Relaxed crystal structures

Fe4Co8GaGe3 (Pm-3m), relaxed in r2SCAN:
{"group": "Pm-3m", "cell": {"a": 5.692}, "sites": [["Ga", "1a", 0, 0, 0], ["Ge", "3c", 0, 0.5, 0.5], ["Fe", "1b", 0.5, 0.5, 0.5], ["Fe", "3d", 0.5, 0, 0], ["Co", "8g", 0.2512, 0.2512, 0.2512]]}

Fe2Co3RuGe2 (P-4m2), relaxed in r2SCAN:
{"group": "P-4m2", "cell": {"a": 4.081, "c": 5.799}, "sites": [["Ru", "1a", 0, 0, 0], ["Co", "1b", 0.5, 0.5, 0], ["Co", "1c", 0.5, 0.5, 0.5], ["Co", "1d", 0, 0, 0.5], ["Fe", "2g", 0, 0.5, 0.2611], ["Ge", "2g", 0, 0.5, 0.746]]}

Fe4Co8Ge3Si (Pm-3m), relaxed in r2SCAN:
{"group": "Pm-3m", "cell": {"a": 5.678}, "sites": [["Si", "1a", 0, 0, 0], ["Ge", "3c", 0, 0.5, 0.5], ["Fe", "1b", 0.5, 0.5, 0.5], ["Fe", "3d", 0.5, 0, 0], ["Co", "8g", 0.2472, 0.2472, 0.2472]]}

FeCoRuGe (P4/nmm), relaxed in r2SCAN:
{"group": "P4/nmm", "origin": 1, "cell": {"a": 4.133, "c": 5.836}, "sites": [["Ru", "2a", 0, 0, 0], ["Co", "2b", 0, 0, 0.5], ["Fe", "2c", 0, 0.5, 0.2696], ["Ge", "2c", 0, 0.5, 0.7467]]}

FeCoRuGe (P21/m), relaxed in r2SCAN:
{"group": "P2_1/m", "cell": {"a": 5.826, "b": 4.115, "c": 5.178, "beta": 125.85}, "sites": [["Ge", "2e", 0.3702, 0.25, 0.7213], ["Fe", "2e", 0.8639, 0.25, 0.7488], ["Co", "2e", 0.3655, 0.25, 0.2429], ["Ru", "2e", 0.8599, 0.25, 0.2401]]}
